Relaxed structures: I41/amd Sn(100) on Imma BaAg2(011)

6 cells of Sn(100) on 4 of BaAg2(011), with [001] along [3-11]; the film is strained by +4.2% and −1.5% in the plane and −0.9% along its normal. The learned potential PET-MAD placed the film on the substrate, for up to three pairs of terminations. DFT then relaxed up to 6 Å on each side of the interface, with the rest of the substrate held and the rest of the film rigid, and the same atoms of each slab alone.

The interface (Ag32Ba16Sn48), relaxed in r2SCAN+rVV10:
96
Lattice="-7.4243 5.7813 0 -4.9495 -11.5626 0 0 0 33.6" pbc="T T F"
Ba -4.948 -9.379 6.607
Ba -7.423 -3.597 6.607
Ba -2.473 -3.597 6.607
Ba -4.948 2.184 6.607
Ag -9.895 -5.891 7.042
Ag -4.946 -5.891 7.042
Ag -7.42 -0.109 7.042
Ag -2.471 -0.109 7.042
Ag -7.42 -6.999 7.659
Ag -9.895 -1.218 7.659
Ag -4.945 -1.218 7.659
Ag -7.42 4.563 7.659
Ag -7.421 -9.527 8.966
Ag -9.896 -3.746 8.966
Ag -4.946 -3.746 8.966
Ag -7.421 2.035 8.966
Ag -4.947 -10.58 9.945
Ag -7.422 -4.798 9.945
Ag -2.472 -4.798 9.945
Ag -4.947 0.983 9.945
Ba -9.901 -7.14 10.065
Ba -4.952 -7.14 10.065
Ba -7.427 -1.359 10.065
Ba -2.477 -1.359 10.065
Ba -9.917 -3.85 12.421
Ba -7.407 -9.623 12.455
Ag -7.433 -6.158 12.522
Ba -4.968 -3.868 12.465
Ag -9.898 -0.367 12.534
Ag -4.95 -0.339 12.544
Ba -7.439 1.924 12.456
Ag -7.434 5.415 12.537
Ag -9.91 -7.25 13.497
Ag -4.935 -7.195 13.546
Ag -7.408 -1.427 13.515
Ag -2.499 -1.442 13.524
Ag -7.381 -4.121 14.799
Ag -2.488 -4.097 14.834
Ag -4.983 1.716 14.83
Ag -4.98 -9.817 14.87
Ag -9.901 -5.174 15.561
Ag -2.517 0.697 15.723
Ba -7.418 -7.444 15.795
Ag -4.914 -5.169 15.806
Ba -9.805 -1.766 15.759
Ba -4.952 -1.705 15.793
Ag -7.443 0.674 15.762
Ba -7.495 4.141 15.783
Sn -2.245 -4.519 17.824
Sn -5.203 1.598 17.807
Sn -5.673 -9.691 18.067
Sn -6.639 -4.907 18.207
Sn -10.647 -5.72 18.311
Sn -7.267 -0.77 18.373
Sn -2.827 -0.373 18.41
Sn -4.35 -6.931 18.478
Sn -9.096 -3.227 18.826
Sn -8.335 -7.777 18.975
Sn -4.612 -2.861 18.964
Sn -7.693 3.306 18.989
Sn -4.733 -10.378 21.009
Sn -8.37 0.114 21.019
Sn -3.969 0.598 21.06
Sn -5.23 -6.184 21.215
Sn -7.622 -4.315 21.322
Sn -9.776 -6.517 21.363
Sn -3.304 -3.828 21.449
Sn -7.096 -8.575 21.549
Sn -10.194 -2.317 21.494
Sn -5.939 -1.748 21.474
Sn -1.573 -1.279 21.462
Sn -6.361 2.384 21.462
Sn -5.816 -9.6 24.26
Sn -8.29 -7.673 24.26
Sn -4.154 -7.04 24.257
Sn -10.765 -5.746 24.26
Sn -6.628 -5.113 24.257
Sn -2.103 -4.782 24.26
Sn -9.103 -3.186 24.257
Sn -4.578 -2.855 24.26
Sn -7.053 -0.928 24.26
Sn -2.916 -0.295 24.257
Sn -5.391 1.632 24.257
Sn -7.866 3.559 24.257
Sn -4.698 -10.476 26.991
Sn -7.173 -8.548 26.991
Sn -9.648 -6.621 26.991
Sn -5.298 -6.153 26.986
Sn -7.773 -4.226 26.986
Sn -3.461 -3.731 26.991
Sn -10.248 -2.299 26.986
Sn -5.935 -1.804 26.991
Sn -1.586 -1.335 26.986
Sn -8.41 0.124 26.991
Sn -4.061 0.592 26.986
Sn -6.536 2.519 26.986

The strained slab of I41/amd Sn(100) alone (Sn48), relaxed in r2SCAN+rVV10:
48
Lattice="-7.4243 5.7813 0 -4.9495 -11.5626 0 0 0 21.6" pbc="T T F"
Sn -5.88 -9.531 6.576
Sn -8.355 -7.603 6.574
Sn -4.015 -7.128 6.575
Sn -10.829 -5.677 6.576
Sn -6.489 -5.201 6.574
Sn -2.167 -4.714 6.576
Sn -8.964 -3.274 6.575
Sn -4.642 -2.786 6.575
Sn -7.117 -0.859 6.574
Sn -2.777 -0.384 6.576
Sn -5.252 1.544 6.576
Sn -7.728 3.471 6.574
Sn -4.687 -10.46 9.338
Sn -7.162 -8.532 9.337
Sn -9.636 -6.605 9.339
Sn -5.205 -6.202 9.337
Sn -7.679 -4.274 9.336
Sn -3.45 -3.715 9.338
Sn -10.154 -2.347 9.337
Sn -5.925 -1.787 9.337
Sn -1.492 -1.384 9.336
Sn -8.399 0.14 9.338
Sn -3.967 0.543 9.338
Sn -6.442 2.471 9.336
Sn -5.78 -9.613 12.28
Sn -8.255 -7.686 12.28
Sn -4.118 -7.053 12.277
Sn -10.73 -5.759 12.28
Sn -6.593 -5.126 12.277
Sn -2.068 -4.795 12.28
Sn -9.068 -3.199 12.277
Sn -4.543 -2.868 12.28
Sn -7.018 -0.941 12.28
Sn -2.881 -0.308 12.277
Sn -5.356 1.619 12.277
Sn -7.831 3.546 12.277
Sn -4.663 -10.489 15.01
Sn -7.137 -8.562 15.01
Sn -9.612 -6.635 15.01
Sn -5.263 -6.166 15.005
Sn -7.738 -4.239 15.005
Sn -3.425 -3.744 15.01
Sn -10.213 -2.312 15.005
Sn -5.9 -1.817 15.01
Sn -1.551 -1.348 15.005
Sn -8.375 0.11 15.01
Sn -4.026 0.579 15.005
Sn -6.5 2.506 15.005
